Relaxed structures: RbNaTa2O6

In RbNaTa2O6, one Rb atom in 4 was replaced by K or Cs. All runs used one cell of 40 atoms, in which the atoms and the lattice relaxed.

K substituting for Rb in RbNaTa2O6 (P4/mmm), 1 in 4, relaxed in r2SCAN (VASP):
{"group": "I4/mmm", "cell": {"a": 7.977, "c": 15.942}, "sites": [["K", "2a", 0, 0, 0], ["Na", "4d", 0, 0.5, 0.25], ["Na", "4e", 0, 0, 0.2498], ["O", "8f", 0.25, 0.25, 0.25], ["O", "8h", 0.2479, 0.2479, 0], ["O", "16n", 0, 0.2483, 0.1293], ["O", "16n", 0, 0.2507, 0.3705], ["Rb", "2b", 0, 0, 0.5], ["Rb", "4c", 0, 0.5, 0], ["Ta", "16m", 0.2495, 0.2495, 0.127]]}

K substituting for Rb in RbNaTa2O6 (P4/mmm), 1 in 4, relaxed in PBEsol (GPAW):
{"group": "I4/mmm", "cell": {"a": 7.972, "c": 15.932}, "sites": [["K", "2a", 0, 0, 0], ["Na", "4d", 0, 0.5, 0.25], ["Na", "4e", 0, 0, 0.2498], ["O", "8f", 0.25, 0.25, 0.25], ["O", "8h", 0.248, 0.248, 0], ["O", "16n", 0, 0.2484, 0.1288], ["O", "16n", 0, 0.2506, 0.371], ["Rb", "2b", 0, 0, 0.5], ["Rb", "4c", 0, 0.5, 0], ["Ta", "16m", 0.2495, 0.2495, 0.1267]]}

Cs substituting for Rb in RbNaTa2O6 (P4/mmm), 1 in 4, relaxed in r2SCAN (VASP):
{"group": "I4/mmm", "cell": {"a": 8.007, "c": 15.995}, "sites": [["Cs", "2a", 0, 0, 0], ["Na", "4d", 0, 0.5, 0.25], ["Na", "4e", 0, 0, 0.2507], ["O", "8f", 0.25, 0.25, 0.25], ["O", "8h", 0.2466, 0.2466, 0.5], ["O", "16n", 0, 0.2486, 0.3693], ["O", "16n", 0, 0.2534, 0.1312], ["Rb", "2b", 0, 0, 0.5], ["Rb", "4c", 0, 0.5, 0], ["Ta", "16m", 0.2491, 0.2491, 0.3723]]}

Cs substituting for Rb in RbNaTa2O6 (P4/mmm), 1 in 4, relaxed in PBEsol (GPAW):
{"group": "I4/mmm", "cell": {"a": 7.999, "c": 15.98}, "sites": [["Cs", "2a", 0, 0, 0], ["Na", "4d", 0, 0.5, 0.25], ["Na", "4e", 0, 0, 0.2502], ["O", "8f", 0.25, 0.25, 0.25], ["O", "8h", 0.2468, 0.2468, 0.5], ["O", "16n", 0, 0.2487, 0.3699], ["O", "16n", 0, 0.2531, 0.1306], ["Rb", "2b", 0, 0, 0.5], ["Rb", "4c", 0, 0.5, 0], ["Ta", "16m", 0.2492, 0.2492, 0.3726]]}
